Relaxed crystal structures

Cs3PtI (Pm-3m), relaxed in r2SCAN+rVV10:
{"group": "Pm-3m", "cell": {"a": 6.414}, "sites": [["I", "1a", 0, 0, 0], ["Pt", "1b", 0.5, 0.5, 0.5], ["Cs", "3c", 0, 0.5, 0.5]]}

Cs3TeI (Pm-3m), relaxed in r2SCAN+rVV10:
{"group": "Pm-3m", "cell": {"a": 7.19}, "sites": [["I", "1a", 0, 0, 0], ["Te", "1b", 0.5, 0.5, 0.5], ["Cs", "3c", 0, 0.5, 0.5]]}

CsBaAu3 (Pm-3m), relaxed in r2SCAN+rVV10:
{"group": "Pm-3m", "cell": {"a": 6.076}, "sites": [["Cs", "1a", 0, 0, 0], ["Ba", "1b", 0.5, 0.5, 0.5], ["Au", "3c", 0, 0.5, 0.5]]}

CsSiCl3 (Pm-3m), relaxed in r2SCAN+rVV10:
{"group": "Pm-3m", "cell": {"a": 5.128}, "sites": [["Cs", "1a", 0, 0, 0], ["Si", "1b", 0.5, 0.5, 0.5], ["Cl", "3c", 0, 0.5, 0.5]]}

CsCdCl3 (Pm-3m), relaxed in r2SCAN+rVV10:
{"group": "Pm-3m", "cell": {"a": 5.218}, "sites": [["Cs", "1a", 0, 0, 0], ["Cd", "1b", 0.5, 0.5, 0.5], ["Cl", "3c", 0, 0.5, 0.5]]}
